Relaxed point defects in SnZnIn2O6 (Ibca)

Each is one defect in a periodic cell, named by the atoms that it adds and removes. Nearby atoms may have rearranged, and its site needn't be the most stable one. Unless it was free, the lattice is the bulk crystal's, which may come from another functional.

Mn in place of one Zn atom (In16MnO48Sn8Zn7, charge +3, atomic moments summing to 3.8 μB), loosely relaxed in r2SCAN:
80
Lattice="0 -9.9572 0 0 0 9.9645 -9.9846 0 0" pbc="T T T"
In -0.008 -2.491 0.34
In -4.992 -7.456 0.352
O -8.38 -3.787 1.123
O -1.224 -8.371 1.18
O -8.838 -6.586 1.188
O -3.412 -6.201 1.156
O -3.862 -3.408 1.17
O -1.592 -1.178 1.153
O -6.539 -8.89 1.286
O -5.98 -1.453 1.256
O -6.165 -6.143 1.637
O -1.163 -3.868 1.604
O -8.786 -1.116 1.594
O -3.965 -8.935 1.676
Sn -7.508 -7.458 2.509
Sn -2.502 -7.456 2.516
Zn -9.679 -4.98 2.489
Zn -4.674 -4.979 2.487
Sn -7.509 -2.504 2.465
Sn -2.502 -2.505 2.456
Mn -5.382 -0.003 2.487
Zn -0.338 -0.002 2.487
O -6.167 -3.818 3.34
O -3.964 -1.029 3.297
O -8.788 -8.844 3.38
O -1.164 -6.092 3.369
O -5.982 -8.508 3.719
O -6.539 -1.074 3.69
O -1.593 -8.783 3.816
O -3.861 -6.553 3.802
O -3.412 -3.76 3.818
O -8.839 -3.377 3.786
O -1.222 -1.59 3.791
O -8.378 -6.177 3.856
In -0.011 -7.473 4.634
In -4.992 -2.506 4.621
In -7.501 -9.622 5.005
In -2.492 -5.301 4.975
In -7.489 -4.639 4.98
In -2.493 -0.313 4.998
In -0.014 -2.49 5.323
In -4.963 -7.478 5.356
O -6.551 -6.169 6.125
O -1.565 -3.809 6.135
O -3.836 -1.587 6.124
O -8.368 -1.224 6.084
O -3.417 -8.782 6.172
O -8.845 -8.385 6.189
O -1.158 -6.575 6.166
O -6.143 -3.389 6.159
O -6.162 -8.846 6.577
O -3.819 -6.091 6.614
O -8.825 -3.879 6.603
O -1.151 -1.115 6.591
Sn -2.483 -2.492 7.45
Sn -7.492 -7.463 7.471
Sn -2.484 -7.47 7.485
Zn -5.293 -4.982 7.468
Zn -0.323 -4.981 7.47
Sn -7.492 -2.5 7.469
Zn -9.674 0 7.471
Zn -4.67 -0.001 7.469
O -1.154 -8.845 8.348
O -8.825 -6.087 8.337
O -3.822 -3.869 8.32
O -6.162 -1.113 8.359
O -8.847 -1.574 8.749
O -3.837 -8.371 8.812
O -6.145 -6.575 8.781
O -1.565 -6.15 8.799
O -6.556 -3.79 8.814
O -1.158 -3.388 8.771
O -3.416 -1.182 8.764
O -8.373 -8.743 8.854
In -0.016 -7.47 9.614
In -4.967 -2.485 9.58
In -2.495 -9.647 9.937
In -7.499 -0.342 9.935
In -7.488 -5.321 9.958
In -2.494 -4.66 9.963

Mn in place of one Zn atom (In16MnO48Sn8Zn7, charge +1, atomic moments summing to 3.8 μB), loosely relaxed in r2SCAN:
80
Lattice="0 -9.9572 0 0 0 9.9645 -9.9846 0 0" pbc="T T T"
In 0 -2.496 0.345
In -4.997 -7.463 0.363
O -8.409 -3.815 1.14
O -1.591 -1.182 1.149
O -1.199 -8.365 1.179
O -8.828 -6.609 1.186
O -3.414 -6.191 1.156
O -3.852 -3.402 1.172
O -6.129 -1.626 1.151
O -6.503 -8.874 1.266
O -6.167 -6.12 1.625
O -1.166 -3.876 1.606
O -8.816 -1.118 1.605
O -3.883 -8.901 1.677
Sn -7.493 -7.463 2.519
Sn -2.489 -7.448 2.509
Zn -9.656 -4.981 2.488
Zn -4.676 -4.979 2.487
Sn -7.492 -2.499 2.454
Sn -2.487 -2.513 2.462
Mn -5.261 -0.003 2.489
Zn -0.334 -0.002 2.487
O -3.88 -1.063 3.298
O -8.817 -8.843 3.368
O -1.167 -6.088 3.368
O -6.167 -3.84 3.352
O -6.502 -1.088 3.709
O -1.593 -8.779 3.82
O -6.129 -8.341 3.822
O -3.852 -6.559 3.801
O -8.409 -6.148 3.835
O -3.412 -3.769 3.818
O -8.827 -3.353 3.787
O -1.197 -1.595 3.793
In -0.002 -7.466 4.629
In -4.995 -2.5 4.612
In -7.483 -9.609 4.988
In -2.501 -5.306 4.985
In -7.498 -4.635 4.984
In -2.476 -0.32 5.005
In -0.007 -2.487 5.334
In -4.992 -7.447 5.374
O -6.587 -6.148 6.149
O -1.583 -3.798 6.123
O -6.142 -3.373 6.147
O -3.833 -1.589 6.123
O -8.369 -1.199 6.084
O -3.411 -8.776 6.154
O -8.848 -8.379 6.185
O -1.151 -6.573 6.167
O -6.163 -8.835 6.608
O -3.821 -6.092 6.613
O -8.825 -3.859 6.593
O -1.154 -1.117 6.6
Sn -7.495 -7.467 7.481
Sn -2.494 -7.465 7.481
Zn -5.327 -4.98 7.47
Zn -0.327 -4.981 7.469
Sn -7.494 -2.494 7.458
Sn -2.491 -2.496 7.455
Zn -9.651 -0.001 7.471
Zn -4.669 -0.001 7.469
O -1.157 -8.843 8.339
O -8.825 -6.101 8.344
O -3.82 -3.868 8.323
O -6.161 -1.126 8.326
O -3.836 -8.371 8.814
O -6.142 -6.588 8.792
O -1.586 -6.164 8.813
O -6.586 -3.815 8.787
O -1.151 -3.389 8.772
O -8.847 -1.583 8.753
O -3.411 -1.186 8.782
O -8.368 -8.764 8.855
In -0.007 -7.474 9.603
In -4.992 -2.513 9.563
In -2.48 -9.641 9.932
In -7.478 -0.356 9.95
In -7.498 -5.327 9.954
In -2.502 -4.656 9.953

Mn in place of one Zn atom (In16MnO48Sn8Zn7, charge +2, atomic moments summing to 2.9 μB), loosely relaxed in r2SCAN:
80
Lattice="0 -9.9572 0 0 0 9.9645 -9.9846 0 0" pbc="T T T"
In -0.006 -2.493 0.337
In -4.992 -7.454 0.352
O -8.382 -3.791 1.128
O -1.225 -8.366 1.181
O -8.841 -6.591 1.189
O -3.419 -6.196 1.163
O -3.865 -3.404 1.171
O -1.588 -1.175 1.157
O -6.54 -8.889 1.286
O -5.973 -1.453 1.258
O -6.171 -6.143 1.635
O -1.17 -3.868 1.6
O -8.784 -1.116 1.593
O -3.965 -8.937 1.675
Sn -7.509 -7.457 2.511
Sn -2.504 -7.453 2.517
Zn -9.678 -4.981 2.487
Zn -4.677 -4.98 2.487
Sn -7.509 -2.504 2.464
Sn -2.502 -2.508 2.455
Mn -5.381 -0.003 2.488
Zn -0.341 -0.002 2.487
O -6.172 -3.819 3.34
O -3.964 -1.027 3.298
O -8.785 -8.844 3.38
O -1.17 -6.094 3.371
O -5.975 -8.509 3.718
O -6.54 -1.075 3.692
O -1.589 -8.785 3.814
O -3.865 -6.557 3.801
O -8.385 -6.172 3.847
O -3.417 -3.764 3.812
O -8.841 -3.371 3.783
O -1.223 -1.594 3.792
In -0.008 -7.468 4.636
In -4.989 -2.509 4.623
In -7.495 -9.614 5.011
In -2.501 -5.304 4.988
In -7.498 -4.64 4.993
In -2.485 -0.314 5.009
In -0.013 -2.494 5.336
In -4.963 -7.474 5.369
O -6.568 -6.18 6.108
O -1.581 -3.8 6.12
O -3.838 -1.587 6.123
O -8.357 -1.218 6.081
O -3.403 -8.779 6.166
O -8.849 -8.385 6.187
O -1.148 -6.572 6.169
O -6.137 -3.386 6.157
O -6.165 -8.843 6.577
O -3.815 -6.098 6.61
O -8.818 -3.867 6.595
O -1.151 -1.117 6.591
Sn -7.493 -7.456 7.469
Sn -2.486 -7.463 7.486
Zn -5.3 -4.981 7.469
Zn -0.327 -4.981 7.469
Sn -7.495 -2.506 7.47
Sn -2.484 -2.499 7.451
Zn -9.664 -0.001 7.47
Zn -4.662 -0.001 7.469
O -1.153 -8.844 8.347
O -8.817 -6.095 8.343
O -3.815 -3.862 8.324
O -6.164 -1.12 8.359
O -3.84 -8.373 8.814
O -6.137 -6.575 8.781
O -1.583 -6.162 8.815
O -6.569 -3.783 8.827
O -1.148 -3.39 8.77
O -8.849 -1.576 8.751
O -3.403 -1.182 8.77
O -8.358 -8.743 8.859
In -0.015 -7.468 9.601
In -4.964 -2.488 9.569
In -2.487 -9.646 9.928
In -7.497 -5.322 9.945
In -2.502 -4.659 9.949
In -7.493 -0.349 9.927
